Relaxed surfaces of RbKPdTeO5 (P-1)

Miller indices refer to the conventional cell with roughly a = 7.0 Å, b = 7.2 Å, c = 7.7 Å, alpha = 82.6°, beta = 80.3°, gamma = 64.9°. A slab's termination, or an adsorbate's site, needn't be the most stable one. Unless it was free, the lattice is the bulk crystal's, which may come from another functional.

A (110) slab (4 K, 20 O, 4 Pd, 4 Rb and 4 Te atoms), relaxed in r2SCAN:
36
Lattice="7.6481 0 0 -0.2569 7.7396 0 0 0 26.8843" pbc="T T F"
Rb 6.4 7.375 8.54
K 1.999 4.265 8.712
O 6.431 2.272 9.236
O 3.809 7.49 9.278
O 1.478 0.83 9.376
O 3.658 2.52 9.416
O 5.277 4.81 9.386
Te 3.085 0.902 10.448
Te 5.235 3.183 10.42
Pd 0.365 2.107 10.452
Pd 4.017 5.917 10.503
O 4.706 1.538 11.459
O 6.814 3.326 11.563
O 4.2 4.267 11.644
O 2.731 7.06 11.568
O 1.948 1.889 11.668
Rb 1.664 4.502 12.78
K 6.841 0.957 13.042
K 5.582 4.329 13.843
Rb 3.11 0.784 14.104
O 0.574 1.019 15.24
O 2.827 3.397 15.217
O 5.609 1.961 15.321
O 1.787 5.966 15.316
O 0.069 3.748 15.425
Pd 4.41 3.179 16.433
Te 1.69 4.385 16.436
Pd 0.5 7.109 16.382
Te 7.188 2.103 16.464
O 7.146 0.476 17.498
O 1.116 2.766 17.468
O 3.296 4.457 17.508
O 5.991 3.014 17.648
O 0.708 5.536 17.607
K 2.776 1.021 18.172
Rb 5.766 5.65 18.345

A (011) slab (4 K, 20 O, 4 Pd, 4 Rb and 4 Te atoms), relaxed in r2SCAN:
36
Lattice="7.026 0 0 1.7728 9.7362 0 0 0 25.517" pbc="T T F"
O 1.437 6.487 7.741
Rb 4.53 4.196 8.325
K 2.128 9.084 8.813
O 5.995 6.451 9.219
Te 7.816 5.833 9.303
O 7.1 4.066 9.577
O 2.443 4.995 9.877
O 4.516 8.98 9.908
Pd 1.781 3.126 10.102
Pd 6.264 8.126 10.29
O 3.523 2.225 10.443
O 1.127 1.287 10.609
O 8.055 7.199 10.637
Te 2.813 0.627 11.262
K 3.699 6.754 11.318
O 6.371 9.701 11.52
Rb 5.968 2.399 11.986
O 3.703 9.067 12.511
O 2.85 1.573 13.006
Rb 7.611 8.241 13.531
O 0.182 0.94 13.997
K 2.854 3.886 14.199
Te 1.967 0.277 14.256
O 5.524 3.442 14.88
O 5.426 9.354 14.908
O 3.03 8.415 15.074
Pd 7.315 2.515 15.227
Pd 4.772 7.514 15.415
O 2.037 1.66 15.609
O 4.11 5.646 15.64
O 6.479 6.575 15.94
Te 5.763 4.808 16.214
O 7.584 4.189 16.298
K 4.425 1.556 16.704
Rb 2.022 6.444 17.192
O 5.115 4.153 17.776

A (10-1) slab (6 K, 30 O, 6 Pd, 6 Rb and 6 Te atoms), relaxed in r2SCAN:
54
Lattice="7.23 0 0 -3.2571 10.5727 0 0 0 28.7008" pbc="T T F"
K 2.014 7.277 7.583
O -0.439 8.231 7.731
O 4.615 6.46 8.398
Rb 2.99 1.572 8.651
O 3.634 8.877 8.837
Te -1.809 8.121 8.935
O 5.127 3.462 9.187
Pd 0.008 0.112 9.626
O -1.422 9.856 9.736
Pd 5.542 5.319 9.807
O 5.373 0.828 9.868
O 0.415 1.967 10.307
O -1.2 7.192 10.476
Te 5.812 2.505 10.706
Rb 1.198 8.937 10.968
O -0.822 4.244 11.262
O 4.01 2.602 11.549
K 1.77 4.061 11.531
K 1.216 0.419 12.449
O 6.138 1.78 12.561
O 3.762 0.184 12.873
Rb -1.361 6.104 13.251
Te 4.348 1.936 13.409
O 1.018 7.811 13.711
O 2.533 2.503 13.821
O 4.825 3.638 14.169
Pd 2.984 4.41 14.35
Pd 1.355 9.697 14.35
O 1.142 5.182 14.531
O 3.435 6.317 14.88
O 4.95 1.009 14.99
Te 1.62 6.885 15.291
Rb 0.098 2.716 15.45
O 2.205 8.636 15.828
O -0.171 7.04 16.14
K -2.479 8.401 16.252
K 4.197 4.759 17.17
O 1.957 6.218 17.152
O -0.44 4.576 17.439
Rb 1.512 10.456 17.733
Te 0.155 6.315 17.995
O -0.063 1.629 18.225
O -1.677 6.853 18.394
O 0.594 7.993 18.832
Pd 0.425 3.501 18.894
O 4.133 9.537 18.965
Pd -1.271 8.708 19.074
O 0.84 5.358 19.513
Te 0.547 0.7 19.766
O -0.923 10.516 19.864
Rb 2.978 7.248 20.05
O 1.352 2.361 20.303
O 6.406 0.589 20.97
K 3.953 1.544 21.118

A (101) slab (12 K, 60 O, 12 Pd, 12 Rb and 12 Te atoms), relaxed in r2SCAN with the first 48 atoms held:
108
Lattice="9.5446 0 0 3.0218 14.1407 0 0 0 31.4877" pbc="T T F"
Pd 2.622 2.77 12.37
Pd 8.149 6.306 12.37
Pd 4.133 9.841 12.37
Pd 9.66 13.376 12.37
O 9.945 6.771 13.142
O 11.456 13.841 13.142
O 2.981 4.584 13.153
O 4.491 11.654 13.153
K 9.328 2.126 13.293
K 10.839 9.197 13.293
Rb 4.955 6.731 13.818
Rb 6.466 13.801 13.818
O 2.367 2.381 14.345
O 7.809 6.008 14.341
O 3.878 9.452 14.345
O 9.32 13.078 14.341
O 10.019 4.316 14.654
O 11.53 11.386 14.654
Te 2.463 4.225 14.973
Te 9.62 6.237 14.959
Te 3.973 11.295 14.973
Te 11.13 13.307 14.959
O 2.063 6.145 15.278
O 3.574 13.216 15.278
O 8.204 1.009 15.587
O 4.273 4.453 15.591
O 9.715 8.08 15.587
O 5.784 11.524 15.591
Rb 7.127 3.73 16.114
Rb 8.638 10.801 16.114
K 1.243 1.264 16.639
K 2.754 8.335 16.639
O 2.137 3.691 16.79
O 9.102 5.877 16.779
O 3.648 10.761 16.79
O 10.612 12.948 16.779
Pd 7.949 0.62 17.562
Pd 3.933 4.156 17.562
Pd 9.46 7.691 17.562
Pd 5.443 11.226 17.562
O 8.308 2.434 18.345
O 5.728 4.621 18.335
O 9.819 9.504 18.345
O 7.239 11.691 18.335
K 6.622 7.047 18.485
K 8.133 14.117 18.485
Rb 10.283 4.581 19.01
Rb 11.794 11.651 19.01
O 2.952 1.964 7.956
O 4.463 9.034 7.956
K 4.065 4.291 8.059
K 5.576 11.361 8.059
Rb 7.82 1.972 8.814
O 6.654 4.947 8.815
Rb 9.331 9.042 8.814
O 8.165 12.017 8.815
O 0.699 1.192 9.474
O 4.614 6.555 9.478
O 2.209 8.263 9.474
O 6.125 13.625 9.478
Te 2.514 1.425 9.644
Te 4.025 8.496 9.644
O 4.981 1.227 9.764
O 6.492 8.297 9.764
Te 6.559 6.431 9.898
Te 8.07 13.501 9.898
O 2.859 3.203 10.42
O 8.443 6.552 10.36
O 4.37 10.274 10.42
O 9.954 13.623 10.36
Rb 1.797 5.867 10.913
Rb 3.307 12.937 10.913
K 5.376 3.33 11.408
K 6.886 10.401 11.408
O 2.472 0.973 11.558
O 3.983 8.044 11.558
O 6.313 5.783 11.653
O 7.824 12.853 11.653
O 7.62 0.211 19.495
O 3.601 3.856 19.511
O 9.131 7.281 19.495
O 5.112 10.926 19.511
O 5.789 2.167 19.913
O 7.3 9.237 19.913
Te 7.778 2.023 20.175
Te 5.405 4.103 20.158
Te 9.289 9.093 20.175
Te 6.916 11.174 20.158
O 7.407 3.978 20.516
O 8.918 11.048 20.516
O 9.663 2.027 20.695
O 5.315 6.003 20.711
O 11.174 9.097 20.695
O 6.826 13.073 20.711
Rb 3.009 1.826 21.269
Rb 4.519 8.896 21.269
O 7.573 1.355 21.957
O 4.825 3.851 21.955
K 7.765 6.168 22
O 9.084 8.426 21.957
O 6.335 10.921 21.955
K 9.276 13.238 22
Pd 9.503 0.796 22.273
Pd 4.021 5.683 22.258
Pd 11.014 7.866 22.273
Pd 5.532 12.754 22.258
O 1.668 0.211 22.859
O 3.179 7.282 22.859

A (11-2) slab (8 K, 40 O, 8 Pd, 8 Rb and 8 Te atoms), relaxed in r2SCAN:
72
Lattice="7.6481 0 0 0.1233 15.4036 0 0 0 26.8852" pbc="T T F"
O 0.416 7.592 7.72
O 2.328 4.67 7.874
O 7.25 4.925 8.035
K 6.168 1.418 8.233
Te 1.148 6.063 8.38
Rb 5.458 8.516 8.575
Pd 3.939 5.328 8.908
O 2.772 6.965 8.951
O 5.076 3.659 9.105
K 1.678 9.452 9.34
O 5.409 11.444 9.259
O 4.606 15.33 9.338
Pd 4.856 13.464 9.362
Rb 2.764 2.063 9.656
O 7.666 2.909 9.899
Te 6.611 4.51 9.879
O 5.472 6.056 9.975
O 0.593 5.765 10.2
O 3.743 9.942 10.961
O 6.504 9.588 11.053
Te 5.343 11.138 11.131
O 4.351 12.803 11.15
K 2.907 6.381 11.604
Rb 1.716 13.64 11.592
O 6.51 4.259 11.772
O 6.927 12.011 11.83
Pd 0.212 2.752 11.915
Pd 0.435 10.379 12.01
O 1.533 1.243 12.088
K 5.637 14.847 12.135
O 1.638 8.742 12.212
Rb 6.799 7.19 12.473
Te 3.199 9.692 12.876
O 2.009 11.197 12.945
O 4.236 8.071 12.985
O 4.766 10.872 13.045
O 7.656 15.259 13.84
O 0.415 2.656 13.9
O 2.765 14.934 13.94
Te 1.452 1.036 14.009
Rb 5.5 3.537 14.412
O 3.013 1.985 14.673
O 3.118 9.484 14.798
K 6.786 11.284 14.75
Pd 4.217 0.349 14.875
Pd 4.439 7.975 14.97
O 5.789 6.468 15.113
O 5.495 14.12 15.055
K 1.745 4.346 15.281
Rb 3.059 12.49 15.293
O 0.424 13.328 15.735
O 5.795 1.139 15.832
Te 7.08 14.993 15.754
O 0.908 0.786 15.924
O 4.059 4.962 16.685
O 6.827 4.672 16.91
Te 5.688 6.217 17.006
O 4.634 7.818 16.987
Rb 1.888 8.664 17.229
K 2.973 1.275 17.546
O 0.169 10.801 17.547
Pd 7.566 12.667 17.523
O 7.013 14.687 17.626
O 7.224 7.068 17.78
O 1.879 3.763 17.935
Pd 0.713 5.399 17.977
Rb 6.842 2.211 18.311
Te 3.503 4.664 18.505
K 6.131 9.309 18.652
O 5.049 5.802 18.851
O 2.323 6.057 19.012
O 4.235 3.135 19.165

A (11-2) slab (12 K, 60 O, 12 Pd, 12 Rb and 12 Te atoms), relaxed in r2SCAN:
108
Lattice="7.6481 0 0 0.1233 15.4036 0 0 0 32.8338" pbc="T T F"
O 0.422 7.558 7.734
O 2.33 4.645 7.927
O 7.249 4.902 8.084
K 6.191 1.475 8.183
Te 1.148 6.041 8.423
Rb 5.454 8.478 8.596
Pd 3.937 5.309 8.969
O 2.769 6.943 8.998
O 5.075 3.644 9.166
O 5.401 11.466 9.208
K 1.689 9.436 9.313
Pd 4.891 13.496 9.319
O 4.67 15.369 9.33
Rb 2.768 2.052 9.663
O 7.663 2.888 9.935
Te 6.615 4.495 9.934
O 5.472 6.036 10.033
O 0.589 5.752 10.244
O 3.741 9.983 10.921
O 6.505 9.607 11.006
Te 5.346 11.159 11.079
O 4.4 12.854 11.116
Rb 1.778 13.644 11.539
K 2.875 6.355 11.675
O 6.54 4.238 11.827
O 6.947 12.035 11.75
Pd 0.234 2.724 11.945
Pd 0.446 10.397 11.951
K 5.68 14.984 12.021
O 1.54 1.194 12.095
O 1.643 8.767 12.166
Rb 6.791 7.223 12.531
Te 3.202 9.716 12.843
O 4.228 8.094 12.939
O 2.008 11.223 12.902
O 4.777 10.901 12.999
O 0.476 2.629 13.925
O 7.681 15.215 13.877
Te 1.49 0.993 14.018
O 2.793 14.882 13.952
K 6.818 11.734 14.43
Rb 5.55 3.531 14.488
O 3.076 1.926 14.653
O 3.102 9.508 14.758
Pd 4.262 0.284 14.873
Pd 4.363 7.945 14.939
O 5.634 6.379 15.12
O 5.559 14.061 15.138
K 1.804 4.299 15.419
Rb 3.098 12.433 15.394
O 5.819 1.102 15.841
Te 7.13 14.989 15.799
O 0.945 0.793 15.941
O 0.52 13.378 15.897
O 3.963 4.983 16.893
O 4.511 7.802 16.937
O 6.737 4.674 16.993
Te 5.549 6.19 17.035
K 3.104 1.477 17.414
Rb 1.933 8.747 17.439
O 7.121 7.119 17.696
O 7.045 14.801 17.714
Pd 0.669 13.235 17.895
Pd 0.646 5.492 17.961
O 1.93 11.671 18.076
O 1.833 3.85 18.181
Rb 7.006 2.245 18.346
K 5.861 9.445 18.404
Te 3.418 4.783 18.816
O 4.432 3.147 18.909
O 2.239 6.298 18.882
O 4.999 5.965 18.957
O 0.254 10.278 19.835
O 3.023 9.956 19.932
O 0.803 13.085 19.894
Te 1.829 11.464 19.991
Rb 5.888 13.957 20.303
O 3.368 4.582 20.739
O 3.389 12.413 20.668
K 7 6.195 20.813
Pd 4.674 3.052 20.888
Pd 4.586 10.782 20.883
O 6.017 1.538 21.007
O 5.733 9.145 21.084
K 2.157 14.825 21.159
Rb 3.254 7.536 21.295
O 0.631 8.326 21.718
Te 7.334 10.02 21.755
O 6.174 11.573 21.828
O 1.291 11.196 21.913
O 4.319 0.024 22.59
O 7.208 15.143 22.801
Te 5.942 1.281 22.9
O 4.893 2.888 22.899
Rb 2.141 3.724 23.17
O 0.361 5.81 23.504
Pd 0.14 7.684 23.515
K 3.342 11.744 23.52
O 7.279 9.714 23.626
O 7.481 2.132 23.668
O 2.263 14.236 23.836
Pd 0.971 0.467 23.865
Rb 7.225 12.702 24.238
Te 3.883 15.139 24.41
K 6.365 4.301 24.651
O 5.308 0.874 24.75
O 2.578 1.131 24.907
O 4.609 13.621 25.1

A (010) slab (4 K, 20 O, 4 Pd, 4 Rb and 4 Te atoms), relaxed in r2SCAN with the first 16 atoms held:
36
Lattice="7.026 0 0 -1.2975 7.6344 0 0 0 28.638" pbc="T T F"
K -0.81 5.609 11.939
Pd 1.773 7.219 12.181
K 5.653 1.196 12.422
O 1.339 0.566 12.577
O 1.964 7.524 14.156
Te 1.496 0.567 14.52
Rb 3.301 5.045 14.5
O -0.731 6.414 14.483
O -0.205 1.437 14.722
O 2.195 2.306 14.968
Pd 0.444 3.195 15.447
O 5.718 4.084 15.926
O 1.093 4.953 16.172
Rb 4.613 1.345 16.394
Te -0.609 5.822 16.374
O 0.321 7.61 16.411
Te 5.393 0.958 7.97
Rb 0.372 5.231 7.989
O 3.085 6.727 7.992
O 3.737 1.817 8.179
O 6.175 2.684 8.511
Pd 4.41 3.57 8.979
O 2.65 4.418 9.519
O 5.052 5.349 9.626
O 5.651 0.33 9.802
Te 3.322 6.19 9.828
Rb 1.592 1.784 9.917
O 1.558 6.887 10.227
O 3.517 6.27 11.77
O 4.664 6.472 16.783
O -0.417 5.797 18.283
K 2.167 4.962 18.473
Pd 4.847 6.811 18.836
O 3.113 7.361 18.818
K 2.01 0.507 19.077
O 5.725 7.123 20.348

A (112) slab (6 K, 30 O, 6 Pd, 6 Rb and 6 Te atoms), relaxed in r2SCAN:
54
Lattice="7.6481 0 0 -0.6371 13.1076 0 0 0 26.047" pbc="T T F"
K 3.533 1.127 7.729
O 4.268 12.143 7.951
Te 5.883 11.182 8.46
O 2.838 3.223 8.838
O 1.507 12.675 9.188
Pd 3.12 11.546 9.497
O 6.455 12.687 9.538
O -0.17 10.366 9.596
O 4.724 10.267 9.67
Rb 0.312 2.555 9.781
Pd 3.604 4.518 9.831
O 5.402 4.727 9.788
K 2.041 8.709 9.755
Rb 5.906 7.537 9.95
O 3.363 6.474 10.546
Te 0.394 11.965 10.591
O 1.997 4.402 11.14
O 1.998 11.023 11.124
O 1.101 0.532 11.548
O 0.702 7.092 11.453
Te 2.239 6.076 12.049
O 7.046 11.398 12.137
O 5.565 7.806 12.612
Rb 4.424 10.747 12.599
K 5.813 3.805 12.723
O 2.844 7.81 12.916
Pd 7.453 0.089 13.023
Pd 7.134 6.643 13.023
O 3.776 5.475 13.131
K 0.807 9.48 13.324
Rb 2.197 2.539 13.448
O 1.055 5.48 13.435
O 7.223 1.888 13.91
Te 4.382 7.209 13.998
O 5.52 12.754 14.499
O 5.918 6.194 14.594
O 4.623 2.263 14.923
O 4.623 8.884 14.907
Te 6.226 1.321 15.456
O 3.257 6.812 15.501
Rb 0.715 5.749 16.097
Pd 3.017 8.768 16.216
K 4.58 4.577 16.292
O 1.219 8.559 16.259
Rb 6.308 10.731 16.266
O 1.896 3.019 16.377
O 0.165 0.599 16.509
Pd 3.5 1.739 16.55
O 6.79 2.92 16.451
O 5.114 0.611 16.859
O 3.783 10.063 17.209
Te 0.738 2.104 17.586
O 2.353 1.143 18.096
K 3.087 12.158 18.318

A (01-1) slab (6 K, 30 O, 6 Pd, 6 Rb and 6 Te atoms), relaxed in r2SCAN:
54
Lattice="7.026 0 0 2.6582 10.3665 0 0 0 30.2728" pbc="T T F"
Te 2.53 3.665 8.224
O 6.143 0.81 8.686
K 6.524 9.972 8.754
O 7.848 3.995 8.939
O 3.035 2.078 8.976
O 3.265 4.825 9.538
O 4.168 9.654 9.685
Pd 9.557 10.313 10.05
Rb 5.594 3.176 10.194
Pd 1.458 5.128 10.537
Rb 4.319 7.189 10.849
O 5.18 0.526 11.156
K 2.429 1.107 11.445
O 6.741 5.506 11.423
O 7.187 8.303 11.607
O 2.792 9.495 11.956
O 2.074 6.196 12.096
Te 8.067 9.747 12.682
Te 7.379 6.722 12.782
O 5.598 6.994 13.449
O 6.372 10.283 13.429
K 3.129 4.686 13.935
O 8.267 8.146 13.866
O 6.117 0.496 14.088
O 7.539 5.529 14.313
Rb 4.154 9.094 14.623
Pd 4.399 0.745 15.136
Pd 5.729 5.928 15.136
Rb 7.303 2.762 15.65
O 3.918 6.327 15.96
O 2.682 0.993 16.185
K 8.328 7.17 16.338
O 3.19 3.71 16.407
O 5.085 1.573 16.844
O 5.859 4.862 16.823
Te 4.078 5.134 17.491
Te 3.39 2.108 17.591
O 2.357 5.659 18.177
O 1.639 2.361 18.317
O 4.27 3.552 18.666
K 6.369 0.382 18.828
O 4.716 6.35 18.85
O 3.619 0.963 19.117
Rb 7.138 4.667 19.423
Pd 2.973 6.728 19.736
Rb 5.863 8.68 20.079
Pd 1.9 1.543 20.223
O 7.289 2.202 20.587
O 8.192 7.03 20.735
O 3.609 7.861 21.334
O 8.422 9.778 21.297
K 4.933 1.884 21.519
O 2.656 0.679 21.587
Te 8.927 8.191 22.048

A (-121) slab (10 K, 50 O, 10 Pd, 10 Rb and 10 Te atoms), relaxed in r2SCAN with the first 30 atoms held:
90
Lattice="11.2945 0 0 -1.6044 13.0246 0 0 0 27.6684" pbc="T T F"
O 3.666 0.539 11.695
O 5.512 8.727 12.02
O 6.267 2.187 12.132
O -0.304 12.201 12.208
O 8.686 3.51 12.303
K 7.937 7.466 12.572
K 4.388 6.257 12.714
O 3.638 10.213 12.983
O 1.334 1.522 13.078
O 6.057 11.537 13.155
O 6.812 4.996 13.267
O 10.263 0.159 13.592
Te 5.397 9.795 13.647
Rb 0.977 9.586 13.745
Pd 8.751 4.807 13.834
Pd 7.949 11.32 13.834
Rb 5.231 0.029 13.924
Te -0.794 12.844 14.022
O 7.239 9.455 14.077
O 10.69 4.619 14.402
O 9.841 11.102 14.514
O 4.874 8.093 14.59
O 0.965 12.426 14.685
K 1.82 3.357 14.954
K 9.566 2.149 15.096
O 8.816 6.104 15.365
O -0.059 7.428 15.537
O 4.907 10.438 15.46
O 0.696 0.887 15.649
O 2.542 9.075 15.974
K 8.969 2.283 7.708
O 6.347 5.377 7.972
O 2.618 9.059 8.126
O 9.338 0.034 8.596
O 9.58 4.773 8.635
Rb 5.612 8.288 8.73
Pd 10.436 6.651 8.807
O 8.458 7.106 8.79
Rb 3.581 4.592 8.9
Te 7.81 5.331 9.043
O 1.129 6.249 8.991
O -0.112 8.465 9.006
Pd 11.123 0.139 9.111
Te 1.739 8.045 9.35
O 0.256 12.909 9.623
O 7.485 3.489 9.783
K 2.529 11.598 9.807
O 3.341 7.328 10.196
K -1.013 10.455 10.371
O 0.02 1.316 10.684
O 2.476 2.64 10.797
O 7.366 5.741 10.842
O 1.63 9.139 10.932
Rb -0.066 4.078 11.157
O 5.095 4.267 11.182
Rb 8.605 0.541 11.304
Te 1.817 0.873 11.258
Pd 4.362 2.402 11.456
Pd 3.563 8.887 11.503
Te 6.911 3.913 11.67
Te -0.703 5.702 15.998
Pd 2.645 0.728 16.165
Pd 1.847 7.213 16.213
Te 4.391 8.741 16.41
Rb 8.898 9.074 16.364
O 1.113 5.348 16.487
Rb 6.274 5.537 16.511
O 4.578 0.475 16.737
O 10.136 3.874 16.826
O 3.732 6.974 16.872
O 6.188 8.299 16.984
K 5.616 12.184 17.297
O 2.868 2.286 17.473
O 10.018 6.125 17.886
K 2.075 11.041 17.861
O 4.348 9.73 18.046
Te 4.469 1.57 18.319
Te 9.693 4.283 18.625
Pd 6.38 9.476 18.557
O 6.32 1.149 18.662
O 5.079 3.365 18.678
Rb 2.628 5.023 18.768
Rb 0.596 1.326 18.938
O 9.045 2.509 18.878
Pd 7.067 2.964 18.862
O 7.923 4.841 19.033
O 8.164 9.581 19.073
O 3.59 0.556 19.542
O -0.139 4.238 19.696
K 8.534 7.332 19.961

A (02-1) slab (8 K, 40 O, 8 Pd, 8 Rb and 8 Te atoms), relaxed in r2SCAN with the first 32 atoms held:
72
Lattice="7.026 0 0 1.3607 16.9898 0 0 0 29.6043" pbc="T T F"
Te 3.347 4.146 12.404
O 4.853 8.487 12.689
O 2.699 14.848 12.748
K 7.014 15.489 12.848
O 1.581 4.631 13
O 4.277 5.781 13.126
Rb 5.959 11.196 13.31
Pd 3.102 9.124 13.473
Rb 7.271 7.052 13.636
O 1.927 12.466 13.821
O 4.622 13.617 13.946
K 6.216 2.759 14.098
O 3.504 3.4 14.198
O 1.35 9.76 14.257
Te 2.857 14.102 14.543
O 3.751 10.468 14.819
Pd 1.773 4.153 14.941
O 8.181 14.827 15.063
Te 2.05 11.193 15.339
O 3.556 15.535 15.625
O 7.067 4.906 15.684
K 4.356 5.547 15.783
O 7.31 11.678 15.936
O 2.979 12.829 16.061
Rb 3.301 1.253 16.246
Pd 1.804 16.171 16.409
Rb 5.974 14.1 16.572
O 6.295 2.524 16.756
O 1.964 3.675 16.881
K 4.919 9.806 17.034
O 2.207 10.447 17.133
O 7.079 16.808 17.193
O 5.777 15.327 8.034
Te 5.476 0.044 8.671
O 6.941 12.794 8.786
O 3.832 0.661 9.329
Te 6.013 14.152 9.508
O 6.241 1.342 9.925
O 4.184 14.36 10.038
O 7.241 15.626 10.048
Rb 7.248 4.457 10.276
Pd 4.479 2.048 10.646
O 5.53 6.847 10.559
Rb 1.618 0.026 10.743
K 1.823 12.623 10.824
O 3.14 5.45 10.927
O 6.211 13.486 11.336
O 2.695 2.695 11.352
Te 4.113 7.028 11.664
O 5.085 3.499 11.898
O 2.454 7.889 11.997
Pd 4.414 14.069 12.016
Te 7.225 4.148 17.468
O 1.103 0.517 17.779
O 5.466 4.802 17.96
Pd 7.52 11.302 18.006
Te 6.427 1.241 18.276
O 5.826 11.939 18.301
O 0.765 5.648 18.514
Pd 5.941 6.593 18.595
O 4.459 7.683 18.565
K 3.361 12.391 18.708
O 4.644 1.793 18.811
O 0.324 2.901 18.997
Rb 1.895 8.273 18.954
Rb 3.232 4.088 19.442
O 1.343 10.967 19.577
K 3.316 16.6 20.037
O 6.475 0.546 20.074
Pd 4.582 1.197 20.673
O 2.905 1.688 21.349
K 0.535 2.489 21.571

A (01-1) slab (6 K, 30 O, 6 Pd, 6 Rb and 6 Te atoms), relaxed in r2SCAN with the first 24 atoms held:
54
Lattice="7.026 0 0 2.6582 10.3665 0 0 0 30.7784" pbc="T T F"
O 1.581 2.497 12.761
O 2.453 5.764 12.816
O 4.277 3.565 13.207
K 6.216 0.391 13.284
O 3.504 0.977 13.561
O 4.853 6.284 13.554
Rb 7.271 4.64 14.056
Pd 1.773 1.489 14.487
Pd 3.102 6.672 14.487
Rb 5.959 8.705 14.917
O 7.067 2.001 15.412
O 8.376 7.061 15.419
K 4.356 2.587 15.689
O 8.953 9.78 15.766
O 1.964 0.481 16.212
O 3.751 7.581 16.157
Te 7.225 0.778 16.922
Te 9.076 8.129 16.862
O 5.523 1.326 17.626
O 7.31 8.425 17.572
O 2.979 9.493 18.018
K 4.919 6.319 18.095
O 0.898 1.845 18.365
O 2.207 6.905 18.372
O 4.853 6.665 8.099
K 2.801 5.064 8.47
O 7.39 5.368 9.107
Rb 4.272 9.075 9.426
Pd 5.686 5.898 9.513
O 8.747 9.495 10.02
Rb 7.295 2.787 10.221
Pd 4.604 0.178 10.298
O 2.772 1.065 10.648
O 3.956 6.44 10.608
O 3.231 3.845 10.943
K 8.232 7.109 10.995
O 5.096 1.706 11.413
O 5.904 4.961 11.385
Te 3.345 2.223 12.068
Te 4.153 5.238 12.092
Rb 3.287 0.221 18.911
Pd 6.159 2.3 19.245
Pd 7.524 7.454 19.295
Rb 1.958 4.284 19.709
O 4.39 2.788 20.13
O 5.731 7.828 20.121
O 4.735 5.404 20.762
K 3.086 8.447 20.832
O 6.8 3.239 20.926
O 7.771 6.634 21.119
Te 5.15 3.673 21.703
Te 5.944 6.682 21.691
O 6.191 5.147 22.785
O 5.013 7.785 22.762
